Relaxed point defects in Cu2ZnSiTe2S2 (C2)

Each is one defect in a periodic cell, named by the atoms that it adds and removes. Nearby atoms may have rearranged, and its site needn't be the most stable one. Unless it was free, the lattice is the bulk crystal's, which may come from another functional.

Mn in place of one Si atom (Cu12MnS12Si5Te12Zn6, charge +3, atomic moments summing to 2.1 μB), loosely relaxed in r2SCAN:
48
Lattice="-3.7994 8.4027 -5.0499 3.7994 8.4027 5.0499 4.8058 0 -10.0608" pbc="T T T"
S 1.707 9.823 -13.245
Cu 2.496 11.224 -11.686
Cu 2.439 5.526 -11.586
Te 0.58 7.023 -10.671
Zn 4.729 8.239 -10.095
Te 2.779 9.906 -9.459
Te 2.843 4.253 -9.392
Cu 0.953 8.334 -8.521
S 5.355 6.98 -8.179
S -0.829 9.748 -8.165
S 5.354 12.553 -8.135
Mn 3.605 0.27 -7.546
Si 3.608 5.832 -7.546
Si 3.607 11.374 -7.545
S 1.861 12.554 -6.957
S 1.861 6.979 -6.914
Cu 0.054 5.611 -6.58
Cu 6.261 8.336 -6.57
Cu 0.053 11.202 -6.623
Te 4.371 4.253 -5.699
Te -1.825 7.109 -5.662
Te 4.434 9.905 -5.633
Zn 2.353 2.637 -5.033
Zn 2.483 8.239 -4.996
Zn 2.418 13.854 -5.014
Te 0.423 4.305 -4.383
Te 6.632 7.024 -4.423
Te 0.509 9.912 -4.439
Cu 4.776 5.528 -3.505
Cu -1.36 8.452 -3.505
Cu 4.718 11.223 -3.405
S 2.992 6.941 -3.079
S 2.948 12.593 -3.076
Si 1.204 0.212 -2.516
Si 1.204 5.82 -2.515
Si 1.204 11.412 -2.516
S -0.585 6.94 -1.951
S -0.54 12.592 -1.956
S 5.506 9.826 -1.843
Cu 3.768 8.453 -1.525
Te 1.983 4.304 -0.646
Te 1.898 9.912 -0.592
Zn 0.055 2.636 0.008
Zn -0.01 13.852 -0.018
Te 4.233 7.109 0.63
Cu 2.356 5.611 1.549
Cu 2.356 11.2 1.594
S 3.238 9.749 3.137

Mn in place of one Si atom (Cu12MnS12Si5Te12Zn6, charge +1, atomic moments summing to 2.1 μB), loosely relaxed in r2SCAN:
48
Lattice="-3.7994 8.4027 -5.0499 3.7994 8.4027 5.0499 4.8058 0 -10.0608" pbc="T T T"
S 1.704 9.844 -13.252
Cu 2.423 5.565 -11.575
Cu 2.469 11.195 -11.64
Te 0.552 7.032 -10.661
Zn 4.743 8.248 -10.071
Te 2.849 4.255 -9.405
Te 2.79 9.914 -9.42
Cu 0.955 8.343 -8.52
S 5.358 6.955 -8.171
S -0.828 9.756 -8.155
S 5.362 12.575 -8.139
Mn 3.606 0.274 -7.546
Si 3.607 5.826 -7.546
Si 3.608 11.415 -7.546
S 1.853 12.573 -6.953
S 1.856 6.955 -6.921
Cu 0.031 5.592 -6.555
Cu 6.257 8.343 -6.571
Cu 0.063 11.197 -6.6
Te 4.362 4.254 -5.686
Te -1.842 7.105 -5.679
Te 4.421 9.914 -5.67
Zn 2.35 2.637 -5.021
Zn 2.471 8.246 -5.019
Zn 2.428 13.834 -4.997
Te 0.427 4.312 -4.366
Te 6.662 7.031 -4.432
Te 0.503 9.892 -4.424
Cu 4.791 5.564 -3.516
Cu -1.383 8.428 -3.514
Cu 4.743 11.194 -3.451
S 2.994 6.953 -3.088
S 2.949 12.566 -3.073
Si 1.204 0.224 -2.515
Si 1.203 5.833 -2.515
Si 1.204 11.401 -2.515
S -0.541 12.566 -1.957
S -0.586 6.955 -1.942
S 5.508 9.844 -1.839
Cu 3.79 8.426 -1.516
Te 1.982 4.313 -0.664
Te 1.906 9.892 -0.605
Zn 0.057 2.639 -0.009
Zn -0.015 13.837 -0.035
Te 4.253 7.106 0.648
Cu 2.379 5.593 1.526
Cu 2.345 11.197 1.571
S 3.235 9.754 3.124

Mn in place of one Si atom (Cu12MnS12Si5Te12Zn6, charge -1, atomic moments summing to 3.7 μB), relaxed in r2SCAN:
48
Lattice="-3.7994 8.4027 -5.0499 3.7994 8.4027 5.0499 4.8058 0 -10.0608" pbc="T T T"
S 1.78 9.813 -13.232
Cu 2.485 11.216 -11.628
Cu 2.437 5.561 -11.543
Te 0.576 7.06 -10.652
Zn 4.715 8.245 -10.067
Zn 4.765 13.891 -10.077
Te 2.887 4.234 -9.391
Te 2.779 9.923 -9.407
Cu 0.953 8.344 -8.496
S 5.342 6.953 -8.177
S -0.84 9.769 -8.16
S 5.357 12.596 -8.131
Mn 3.61 0.319 -7.543
Si 3.607 5.808 -7.546
Si 3.606 11.434 -7.546
S 1.855 12.595 -6.959
S 1.873 6.954 -6.916
Cu 0.053 5.585 -6.566
Cu 6.259 8.343 -6.594
Cu 0.074 11.196 -6.597
Te 4.328 4.235 -5.7
Te -1.823 7.1 -5.71
Te 4.434 9.923 -5.684
Zn 2.315 2.594 -5.078
Zn 2.499 8.246 -5.026
Zn 2.447 13.891 -5.014
Te 0.427 4.302 -4.365
Te 6.638 7.062 -4.436
Te 0.531 9.888 -4.423
Cu 4.777 5.562 -3.546
Cu -1.332 8.376 -3.541
Cu 4.728 11.215 -3.463
S 2.983 6.944 -3.093
S 2.939 12.579 -3.088
Si 1.204 0.228 -2.515
Si 1.203 5.826 -2.516
Si 1.204 11.415 -2.515
S -0.576 6.944 -1.938
S 5.437 9.812 -1.86
S -0.532 12.579 -1.942
Cu 3.742 8.376 -1.49
Te 1.98 4.303 -0.666
Te 1.878 9.888 -0.608
Zn 0.093 2.593 0.048
Te 4.23 7.1 0.679
Cu 2.357 5.584 1.534
Cu 2.331 11.195 1.567
S 3.247 9.768 3.129

Mn in place of one Si atom (Cu12MnS12Si5Te12Zn6, charge -3, atomic moments summing to 3.8 μB), loosely relaxed in r2SCAN:
48
Lattice="-3.7994 8.4027 -5.0499 3.7994 8.4027 5.0499 4.8058 0 -10.0608" pbc="T T T"
S 1.789 9.836 -13.226
Cu 2.448 5.592 -11.56
Cu 2.504 11.208 -11.595
Te 0.525 7.016 -10.649
Zn 4.686 8.241 -10.06
Zn 4.848 2.588 -9.978
Te 2.868 4.228 -9.415
Te 2.804 9.9 -9.399
Cu 0.96 8.337 -8.523
S 5.33 6.945 -8.163
S -0.836 9.77 -8.167
S 5.565 12.639 -8.199
Mn 3.609 0.3 -7.546
Si 3.607 5.769 -7.546
Si 3.606 11.593 -7.546
S 1.884 6.946 -6.928
S 1.648 12.639 -6.892
Cu 0.06 5.585 -6.576
Cu 6.252 8.336 -6.567
Cu -0.038 11.172 -6.557
Te 4.346 4.227 -5.677
Te -1.811 7.115 -5.726
Te 4.408 9.902 -5.692
Zn 2.366 2.586 -5.113
Zn 2.528 8.241 -5.029
Zn 2.385 13.853 -5.033
Te 0.502 4.31 -4.387
Te 6.688 7.016 -4.441
Te 0.537 9.876 -4.412
Cu 4.764 5.591 -3.531
Cu -1.34 8.372 -3.538
Cu 4.712 11.208 -3.495
S 2.968 6.957 -3.09
S 2.929 12.575 -3.085
Si 1.203 0.246 -2.515
Si 1.203 5.832 -2.515
Si 1.204 11.406 -2.516
S -0.561 6.958 -1.939
S 5.426 9.834 -1.866
S -0.521 12.576 -1.945
Cu 3.747 8.373 -1.491
Te 1.907 4.31 -0.645
Te 1.87 9.876 -0.618
Zn 0.024 13.854 0.003
Te 4.219 7.115 0.696
Cu 2.348 5.584 1.544
Cu 2.447 11.172 1.526
S 3.242 9.77 3.138

Mn in place of one Si atom (Cu12MnS12Si5Te12Zn6, charge -2, atomic moments summing to 4.5 μB), relaxed in r2SCAN:
48
Lattice="-3.7994 8.4027 -5.0499 3.7994 8.4027 5.0499 4.8058 0 -10.0608" pbc="T T T"
S 1.813 9.843 -13.228
Cu 2.491 11.239 -11.609
Cu 2.431 5.565 -11.542
Te 0.56 7.065 -10.674
Zn 4.706 8.243 -10.059
Zn 4.763 13.887 -10.061
Te 2.905 4.218 -9.413
Te 2.778 9.919 -9.402
Cu 0.951 8.327 -8.512
S 5.332 6.947 -8.165
S -0.842 9.766 -8.159
S 5.363 12.579 -8.128
Mn 3.608 0.37 -7.546
Si 3.608 5.772 -7.545
Si 3.606 11.435 -7.546
S 1.849 12.578 -6.962
S 1.882 6.947 -6.926
Cu 0.061 5.586 -6.573
Cu 6.262 8.326 -6.578
Cu 0.062 11.183 -6.591
Te 4.309 4.218 -5.677
Te -1.821 7.097 -5.711
Te 4.436 9.921 -5.69
Zn 2.303 2.586 -5.087
Zn 2.507 8.244 -5.033
Zn 2.451 13.887 -5.03
Te 0.422 4.316 -4.36
Te 6.654 7.063 -4.417
Te 0.542 9.889 -4.418
Cu 4.783 5.564 -3.548
Cu -1.33 8.368 -3.541
Cu 4.722 11.238 -3.481
S 2.985 6.948 -3.099
S 2.933 12.586 -3.093
Si 1.204 0.229 -2.515
Si 1.204 5.841 -2.515
Si 1.204 11.418 -2.515
S -0.576 6.949 -1.932
S 5.402 9.842 -1.864
S -0.524 12.586 -1.938
Cu 3.737 8.369 -1.49
Te 1.985 4.315 -0.67
Te 1.866 9.888 -0.611
Zn 0.103 2.586 0.057
Te 4.229 7.097 0.68
Cu 2.349 5.585 1.542
Cu 2.344 11.182 1.561
S 3.249 9.765 3.129

Mn in place of one Si atom (Cu12MnS12Si5Te12Zn6, atomic moments summing to 2.9 μB), relaxed in r2SCAN:
48
Lattice="-3.7994 8.4027 -5.0499 3.7994 8.4027 5.0499 4.8058 0 -10.0608" pbc="T T T"
S 1.734 9.819 -13.254
Cu 2.424 5.558 -11.56
Cu 2.468 11.196 -11.649
Te 0.559 7.049 -10.645
Zn 4.723 8.24 -10.076
Zn 4.758 13.843 -10.098
Te 2.869 4.253 -9.391
Te 2.786 9.916 -9.421
Cu 0.957 8.347 -8.504
S 5.354 6.959 -8.183
S -0.83 9.767 -8.151
S 5.352 12.588 -8.138
Mn 3.607 0.277 -7.545
Si 3.607 5.83 -7.546
Si 3.606 11.414 -7.546
S 1.861 12.588 -6.952
S 1.86 6.959 -6.909
Cu 0.033 5.591 -6.554
Cu 6.254 8.347 -6.587
Cu 0.068 11.212 -6.597
Te 4.344 4.254 -5.701
Te -1.851 7.098 -5.697
Te 4.426 9.918 -5.67
Zn 2.339 2.622 -5.045
Zn 2.49 8.24 -5.017
Zn 2.457 13.843 -4.994
Te 0.432 4.311 -4.365
Te 6.655 7.049 -4.446
Te 0.521 9.892 -4.433
Cu 4.79 5.558 -3.531
Cu -1.353 8.411 -3.548
Cu 4.747 11.196 -3.442
S 2.996 6.954 -3.079
S 2.952 12.562 -3.071
Si 1.204 0.23 -2.516
Si 1.204 5.834 -2.516
Si 1.204 11.403 -2.514
S -0.589 6.954 -1.953
S -0.544 12.562 -1.96
S 5.48 9.819 -1.836
Cu 3.76 8.411 -1.483
Te 1.976 4.313 -0.666
Te 1.888 9.893 -0.596
Zn 0.07 2.623 0.016
Te 4.259 7.097 0.666
Cu 2.377 5.592 1.525
Cu 2.339 11.212 1.569
S 3.237 9.766 3.122

Cr in place of one Si atom (CrCu12S12Si5Te12Zn6, charge +2, atomic moments summing to 1.8 μB), relaxed in r2SCAN:
48
Lattice="-3.7994 8.4027 -5.0499 3.7994 8.4027 5.0499 4.8058 0 -10.0608" pbc="T T T"
S 1.677 9.818 -13.227
Cu 2.424 5.553 -11.581
Cu 2.475 11.195 -11.64
Te 0.547 7.072 -10.722
Zn 4.776 8.241 -10.063
Te 2.847 4.268 -9.402
Te 2.814 9.897 -9.429
Cu 0.948 8.357 -8.527
S -0.835 9.752 -8.162
S 5.373 6.959 -8.141
S 5.362 12.561 -8.137
Cr 3.609 0.292 -7.54
Si 3.608 5.819 -7.546
Si 3.606 11.405 -7.546
S 1.85 12.563 -6.957
S 1.842 6.959 -6.948
Cu 0.033 5.594 -6.571
Cu 6.265 8.358 -6.561
Cu 0.056 11.18 -6.611
Te 4.366 4.269 -5.688
Te -1.833 7.102 -5.667
Te 4.399 9.898 -5.664
Zn 2.362 2.652 -5.031
Zn 2.439 8.242 -5.026
Zn 2.417 13.845 -5.021
Te 0.418 4.306 -4.373
Te 6.667 7.074 -4.366
Te 0.476 9.903 -4.416
Cu 4.789 5.555 -3.512
Cu -1.394 8.424 -3.491
Cu 4.737 11.193 -3.453
S 2.986 6.944 -3.101
S 2.958 12.576 -3.09
Si 1.203 0.204 -2.515
Si 1.204 5.827 -2.515
Si 1.204 11.413 -2.516
S -0.578 6.945 -1.929
S 5.537 9.818 -1.862
S -0.55 12.576 -1.941
Cu 3.801 8.424 -1.541
Te 1.989 4.306 -0.659
Te 1.931 9.904 -0.616
Zn 0.045 2.653 0.003
Zn -0.009 13.847 -0.012
Te 4.242 7.102 0.635
Cu 2.377 5.595 1.539
Cu 2.352 11.179 1.58
S 3.242 9.752 3.133

Cr in place of one Si atom (CrCu12S12Si5Te12Zn6, atomic moments summing to 1.8 μB), loosely relaxed in r2SCAN:
48
Lattice="-3.7994 8.4027 -5.0499 3.7994 8.4027 5.0499 4.8058 0 -10.0608" pbc="T T T"
S 1.698 9.816 -13.229
Cu 2.444 5.551 -11.572
Cu 2.473 11.195 -11.625
Te 0.564 7.049 -10.705
Zn 4.762 8.24 -10.061
Zn 4.793 13.844 -10.067
Te 2.861 4.268 -9.404
Te 2.814 9.9 -9.409
Cu 0.946 8.345 -8.535
S -0.836 9.763 -8.158
S 5.365 6.953 -8.147
S 5.364 12.562 -8.131
Cr 3.61 0.32 -7.539
Si 3.606 5.82 -7.546
Si 3.606 11.415 -7.546
S 1.849 12.563 -6.96
S 1.848 6.955 -6.945
Cu 0.033 5.59 -6.56
Cu 6.27 8.342 -6.557
Cu 0.05 11.193 -6.591
Te 4.351 4.269 -5.688
Te -1.842 7.1 -5.695
Te 4.401 9.899 -5.684
Zn 2.352 2.641 -5.038
Zn 2.452 8.24 -5.029
Zn 2.422 13.845 -5.024
Te 0.434 4.31 -4.37
Te 6.654 7.052 -4.382
Te 0.499 9.904 -4.41
Cu 4.769 5.551 -3.52
Cu -1.367 8.415 -3.527
Cu 4.74 11.191 -3.465
S 2.983 6.955 -3.092
S 2.957 12.577 -3.093
Si 1.204 0.225 -2.516
Si 1.202 5.824 -2.516
Si 1.204 11.423 -2.516
S -0.576 6.956 -1.938
S 5.516 9.815 -1.861
S -0.549 12.577 -1.938
Cu 3.772 8.415 -1.505
Te 1.974 4.312 -0.662
Te 1.908 9.905 -0.62
Zn 0.057 2.642 0.007
Te 4.249 7.101 0.663
Cu 2.376 5.589 1.529
Cu 2.358 11.193 1.562
S 3.244 9.763 3.128

Cr in place of one Si atom (CrCu12S12Si5Te12Zn6, charge -2, atomic moments summing to 3.3 μB), relaxed in r2SCAN:
48
Lattice="-3.7994 8.4027 -5.0499 3.7994 8.4027 5.0499 4.8058 0 -10.0608" pbc="T T T"
S 1.892 9.77 -13.27
Cu 2.481 11.184 -11.635
Cu 2.403 5.574 -11.516
Te 0.571 7.152 -10.708
Zn 4.672 8.237 -10.069
Zn 4.723 13.937 -10.048
Te 2.889 4.202 -9.401
Te 2.762 9.924 -9.383
Cu 0.946 8.315 -8.489
S 5.326 6.94 -8.178
S -0.839 9.77 -8.15
S 5.354 12.607 -8.129
Cr 3.612 0.564 -7.536
Si 3.606 5.769 -7.546
Si 3.607 11.453 -7.546
S 1.858 12.606 -6.964
S 1.888 6.941 -6.912
Cu 0.062 5.575 -6.592
Cu 6.269 8.312 -6.6
Cu 0.074 11.202 -6.589
Te 4.323 4.204 -5.691
Te -1.819 7.081 -5.729
Te 4.452 9.922 -5.711
Zn 2.299 2.565 -5.092
Zn 2.543 8.237 -5.021
Zn 2.491 13.934 -5.046
Te 0.424 4.303 -4.373
Te 6.645 7.155 -4.378
Te 0.588 9.897 -4.431
Cu 4.812 5.574 -3.576
Cu -1.227 8.327 -3.581
Cu 4.732 11.182 -3.456
S 2.985 6.921 -3.095
S 2.948 12.578 -3.114
Si 1.204 0.233 -2.516
Si 1.204 5.813 -2.516
Si 1.204 11.429 -2.516
S -0.577 6.921 -1.935
S -0.54 12.578 -1.918
S 5.324 9.769 -1.82
Cu 3.635 8.327 -1.449
Te 1.98 4.302 -0.659
Te 1.821 9.897 -0.601
Zn 0.105 2.563 0.062
Te 4.227 7.079 0.698
Cu 2.345 5.573 1.56
Cu 2.331 11.201 1.558
S 3.247 9.769 3.118

Cr in place of one Si atom (CrCu12S12Si5Te12Zn6, charge -4, atomic moments summing to 3.3 μB), relaxed in r2SCAN:
48
Lattice="-3.7994 8.4027 -5.0499 3.7994 8.4027 5.0499 4.8058 0 -10.0608" pbc="T T T"
S 1.903 9.704 -13.341
Cu 2.082 11.027 -11.57
Cu 2.413 5.595 -11.51
Te 0.611 7.22 -10.736
Zn 4.697 8.306 -10.077
Zn 4.542 13.881 -10.136
Te 3.09 4.215 -9.45
Te 2.726 9.898 -9.317
Cu 0.919 8.286 -8.449
S 5.3 6.964 -8.181
S -0.866 9.746 -8.113
S 5.337 12.637 -8.13
Cr 3.61 0.66 -7.525
Si 3.607 5.777 -7.526
Si 3.612 11.481 -7.535
S 1.922 6.977 -6.872
S 1.885 12.634 -6.94
Cu 0.127 5.582 -6.675
Cu 6.301 8.286 -6.613
Cu 0.145 11.136 -6.546
Te -1.85 6.959 -5.734
Te 4.496 9.901 -5.749
Te 4.132 4.214 -5.607
Zn 2.151 2.569 -4.992
Zn 2.507 8.34 -4.974
Zn 2.681 13.872 -4.944
Te 0.32 4.349 -4.343
Te 6.612 7.219 -4.326
Te 0.652 10.002 -4.326
Cu -1.145 8.319 -3.669
Cu 4.805 5.603 -3.549
Cu 5.141 11.026 -3.492
S 3.48 12.54 -3.264
S 2.97 6.957 -3.074
Si 1.207 0.161 -2.501
Si 1.204 5.832 -2.507
Si 1.206 11.95 -2.462
S -0.563 6.951 -1.936
S -1.065 12.537 -1.755
S 5.316 9.706 -1.717
Cu 3.562 8.317 -1.34
Te 2.097 4.351 -0.673
Te 1.753 9.966 -0.641
Zn 0.276 2.577 0.001
Te 4.272 6.961 0.727
Cu 2.277 11.139 1.554
Cu 2.295 5.578 1.651
S 3.284 9.747 3.121

Cr in place of one Si atom (CrCu12S12Si5Te12Zn6, charge -3, atomic moments summing to 3.8 μB), relaxed in r2SCAN:
48
Lattice="-3.7994 8.4027 -5.0499 3.7994 8.4027 5.0499 4.8058 0 -10.0608" pbc="T T T"
S 1.924 9.825 -13.222
Cu 2.508 11.246 -11.607
Cu 2.41 5.574 -11.508
Te 0.549 7.106 -10.71
Zn 4.671 8.236 -10.061
Zn 4.729 13.904 -10.046
Te 2.914 4.197 -9.405
Te 2.76 9.923 -9.389
Cu 0.936 8.299 -8.516
S 5.326 6.946 -8.17
S -0.847 9.767 -8.164
S 5.364 12.59 -8.119
Cr 3.612 0.558 -7.533
Si 3.607 5.764 -7.546
Si 3.606 11.443 -7.546
S 1.848 12.59 -6.973
S 1.888 6.947 -6.921
Cu 0.06 5.585 -6.574
Cu 6.276 8.296 -6.572
Cu 0.063 11.19 -6.591
Te 4.299 4.199 -5.687
Te -1.825 7.09 -5.716
Te 4.454 9.924 -5.704
Zn 2.299 2.526 -5.143
Zn 2.546 8.236 -5.03
Zn 2.486 13.901 -5.045
Te 0.437 4.302 -4.365
Te 6.67 7.11 -4.372
Te 0.595 9.887 -4.436
Cu 4.804 5.575 -3.584
Cu -1.25 8.341 -3.563
Cu 4.706 11.244 -3.486
S 2.984 6.932 -3.1
S 2.921 12.6 -3.097
Si 1.202 0.23 -2.517
Si 1.203 5.829 -2.516
Si 1.203 11.424 -2.515
S -0.577 6.934 -1.931
S 5.291 9.824 -1.87
S -0.514 12.602 -1.933
Cu 3.658 8.341 -1.47
Te 1.969 4.3 -0.666
Te 1.814 9.886 -0.595
Zn 0.107 2.523 0.111
Te 4.233 7.087 0.683
Cu 2.348 5.583 1.542
Cu 2.342 11.189 1.561
S 3.252 9.765 3.132

Cr in place of one Si atom (CrCu12S12Si5Te12Zn6, charge -1, atomic moments summing to 2.5 μB), loosely relaxed in r2SCAN:
48
Lattice="-3.7994 8.4027 -5.0499 3.7994 8.4027 5.0499 4.8058 0 -10.0608" pbc="T T T"
S 1.74 9.81 -13.307
Cu 2.448 11.166 -11.661
Cu 2.407 5.578 -11.555
Te 0.533 7.084 -10.671
Zn 4.717 8.245 -10.066
Zn 4.752 13.849 -10.101
Te 2.861 4.252 -9.406
Te 2.778 9.913 -9.408
Cu 0.947 8.335 -8.501
S 5.343 6.955 -8.17
S -0.833 9.77 -8.128
S 5.35 12.591 -8.138
Cr 3.616 0.347 -7.534
Si 3.607 5.803 -7.547
Si 3.606 11.429 -7.546
S 1.862 12.591 -6.955
S 1.872 6.956 -6.922
Cu 0.054 5.584 -6.571
Cu 6.265 8.335 -6.588
Cu 0.069 11.213 -6.577
Te 4.352 4.256 -5.685
Te -1.836 7.079 -5.715
Te 4.434 9.915 -5.684
Zn 2.35 2.627 -5.018
Zn 2.497 8.246 -5.027
Zn 2.458 13.845 -4.991
Te 0.434 4.324 -4.363
Te 6.684 7.095 -4.411
Te 0.525 9.889 -4.425
Cu -1.345 8.382 -3.563
Cu 4.811 5.583 -3.537
Cu 4.764 11.164 -3.429
S 2.995 6.96 -3.09
S 2.962 12.543 -3.072
Si 1.203 0.225 -2.516
Si 1.204 5.851 -2.516
Si 1.203 11.397 -2.515
S -0.556 12.543 -1.958
S -0.587 6.959 -1.942
S 5.477 9.806 -1.786
Cu 3.751 8.384 -1.468
Te 1.975 4.324 -0.67
Te 1.88 9.889 -0.605
Zn 0.058 2.628 -0.014
Te 4.244 7.08 0.683
Cu 2.355 5.583 1.538
Cu 2.337 11.214 1.546
S 3.239 9.77 3.096

Cr in place of one Si atom (CrCu12S12Si5Te12Zn6, charge +1, atomic moments summing to 1 μB), relaxed in r2SCAN:
48
Lattice="-3.7994 8.4027 -5.0499 3.7994 8.4027 5.0499 4.8058 0 -10.0608" pbc="T T T"
S 1.677 9.827 -13.23
Cu 2.426 5.567 -11.574
Cu 2.466 11.188 -11.626
Te 0.536 7.067 -10.713
Zn 4.772 8.247 -10.05
Te 2.848 4.266 -9.406
Te 2.811 9.908 -9.41
Cu 0.946 8.357 -8.53
S -0.833 9.76 -8.158
S 5.367 6.952 -8.135
S 5.363 12.575 -8.134
Cr 3.607 0.298 -7.534
Si 3.603 5.815 -7.545
Si 3.603 11.426 -7.544
S 1.839 6.953 -6.953
S 1.843 12.575 -6.953
Cu 0.019 5.6 -6.562
Cu 6.261 8.356 -6.556
Cu 0.053 11.187 -6.599
Te 4.359 4.27 -5.683
Te -1.848 7.109 -5.676
Te 4.392 9.909 -5.68
Zn 2.359 2.65 -5.028
Zn 2.435 8.247 -5.037
Zn 2.411 13.84 -5.006
Te 0.421 4.309 -4.373
Te 6.674 7.073 -4.366
Te 0.474 9.903 -4.409
Cu 4.782 5.568 -3.514
Cu -1.397 8.42 -3.496
Cu 4.744 11.184 -3.462
S 2.981 6.955 -3.1
S 2.954 12.569 -3.084
Si 1.201 0.218 -2.513
Si 1.2 5.831 -2.515
Si 1.2 11.416 -2.513
S -0.581 6.956 -1.926
S 5.531 9.826 -1.856
S -0.552 12.573 -1.942
Cu 3.797 8.42 -1.531
Te 1.978 4.311 -0.656
Te 1.929 9.903 -0.617
Zn 0.045 2.649 -0.001
Zn -0.014 13.842 -0.017
Te 4.248 7.11 0.649
Cu 2.381 5.6 1.534
Cu 2.349 11.186 1.573
S 3.234 9.76 3.131
